Relaxed structures from a DFT study of these cases:
- Ni (Fm-3m)
- pseudomorphic Ni on graphene

They can include metastable forms and reference structures, such as a clean host or a free molecule. Learned potentials proposed many of the starting structures, and made any amorphous part.

Whole layers (C2Ni, net moment 0.9 μB), relaxed in r2SCAN+rVV10:
3
Lattice="2.4549 0 0 1.2274 2.126 0 0 0 22" pbc="T T F"
C 0 0 1.295
C 1.227 0.709 1.295
Ni 2.455 1.417 4.749

Whole layers (C2Ni, net moment 0.9 μB), relaxed in r2SCAN+rVV10:
3
Lattice="2.4549 0 0 1.2274 2.126 0 0 0 22" pbc="T T F"
C 0.209 0.12 1.523
C 1.436 0.829 1.524
Ni 1.424 0.823 4.773

Whole layers (C2Ni, net moment 0.9 μB), relaxed in PBEsol:
3
Lattice="2.4588 0 0 1.2294 2.1294 0 0 0 22.035" pbc="T T F"
C 2.459 0.001 1.513
C 1.23 0.711 1.514
Ni 1.229 0.708 4.926

Whole layers (C2Ni, net moment 0.9 μB), relaxed in rev-vdW-DF2:
3
Lattice="2.4639 0 0 1.232 2.1338 0 0 0 22.0807" pbc="T T F"
C 2.462 0.002 1.531
C 1.23 0.713 1.532
Ni 1.236 0.709 4.906

Whole layers (C2Ni, net moment 0.9 μB), relaxed in r2SCAN+rVV10:
3
Lattice="2.4549 0 0 1.2274 2.126 0 0 0 22" pbc="T T F"
C 2.455 0.001 1.511
C 1.228 0.71 1.512
Ni 1.227 0.706 4.918

Whole layers (C2Ni2, net moment 1.6 μB), relaxed in r2SCAN+rVV10:
4
Lattice="2.4549 0 0 1.2274 2.126 0 0 0 22" pbc="T T F"
C 2.454 0 1.634
C 1.227 0.709 1.635
Ni 1.226 0.71 4.737
Ni 2.453 1.419 6.706

Whole layers (C2Ni2, net moment 1.6 μB), relaxed in r2SCAN+rVV10:
4
Lattice="2.4549 0 0 1.2274 2.126 0 0 0 22" pbc="T T F"
C 2.454 0.708 1.489
C 1.227 1.417 1.488
Ni 2.455 0.709 4.551
Ni 1.228 1.418 6.521

Whole layers (C2Ni2, net moment 1.7 μB), relaxed in r2SCAN+rVV10:
4
Lattice="2.4549 0 0 1.2274 2.126 0 0 0 22" pbc="T T F"
C 0 0 1.315
C 1.227 0.709 1.315
Ni 2.455 1.417 4.761
Ni 0.614 0.354 6.779

Whole layers (C2Ni2, net moment 1.4 μB), relaxed in PBEsol:
4
Lattice="2.4588 0 0 1.2294 2.1294 0 0 0 22.035" pbc="T T F"
C 2.458 0.004 1.558
C 1.228 0.713 1.559
Ni 1.228 0.708 4.838
Ni 3.687 2.127 6.78

Whole layers (C2Ni2, net moment 1.3 μB), relaxed in rev-vdW-DF2:
4
Lattice="2.4639 0 0 1.232 2.1338 0 0 0 22.0807" pbc="T T F"
C 2.463 0.001 1.569
C 1.231 0.713 1.57
Ni 1.23 0.712 4.824
Ni 2.462 0 6.803

Whole layers (C2Ni2, net moment 1.6 μB), relaxed in r2SCAN+rVV10:
4
Lattice="2.4549 0 0 1.2274 2.126 0 0 0 22" pbc="T T F"
C 1.224 0.708 1.668
C 3.679 2.125 1.666
Ni 1.228 0.711 4.704
Ni 2.455 0.003 6.674

Whole layers (C2Ni3, net moment 2.3 μB), relaxed in r2SCAN+rVV10:
5
Lattice="2.4549 0 0 1.2274 2.126 0 0 0 22" pbc="T T F"
C 1.244 0.707 1.547
C 1.244 2.125 1.546
Ni 1.215 0.711 4.76
Ni 2.442 0.002 6.757
Ni 1.214 0.711 8.753

Whole layers (C2Ni3, net moment 2.3 μB), relaxed in r2SCAN+rVV10:
5
Lattice="2.4549 0 0 1.2274 2.126 0 0 0 22" pbc="T T F"
C 1.249 0.702 1.567
C 1.249 2.119 1.566
Ni 1.212 0.715 4.752
Ni 2.438 1.424 6.749
Ni 1.21 0.715 8.745

Whole layers (C2Ni3, net moment 2.4 μB), relaxed in r2SCAN+rVV10:
5
Lattice="2.4549 0 0 1.2274 2.126 0 0 0 22" pbc="T T F"
C 0.356 0.208 1.497
C 1.584 0.916 1.498
Ni 1.603 0.924 4.698
Ni 0.376 0.216 6.678
Ni 2.831 1.633 8.657

Whole layers (C2Ni3, net moment 2.4 μB), relaxed in r2SCAN+rVV10:
5
Lattice="2.4549 0 0 1.2274 2.126 0 0 0 22" pbc="T T F"
C 1.96 0.428 1.52
C 0.733 1.137 1.521
Ni 0.739 1.132 4.682
Ni 1.966 1.841 6.663
Ni 1.966 0.423 8.641

Whole layers (C2Ni3, net moment 2.1 μB), relaxed in PBEsol:
5
Lattice="2.4588 0 0 1.2294 2.1294 0 0 0 22.035" pbc="T T F"
C 2.457 0 1.534
C 1.228 0.71 1.535
Ni 1.228 0.712 4.816
Ni 2.457 1.421 6.783
Ni 2.457 0.002 8.748

Whole layers (C2Ni3, net moment 2.1 μB), relaxed in rev-vdW-DF2:
5
Lattice="2.4639 0 0 1.232 2.1338 0 0 0 22.0807" pbc="T T F"
C 1.23 0.708 1.535
C 1.23 2.131 1.534
Ni 1.231 0.715 4.799
Ni 2.463 1.426 6.799
Ni 2.463 0.004 8.796
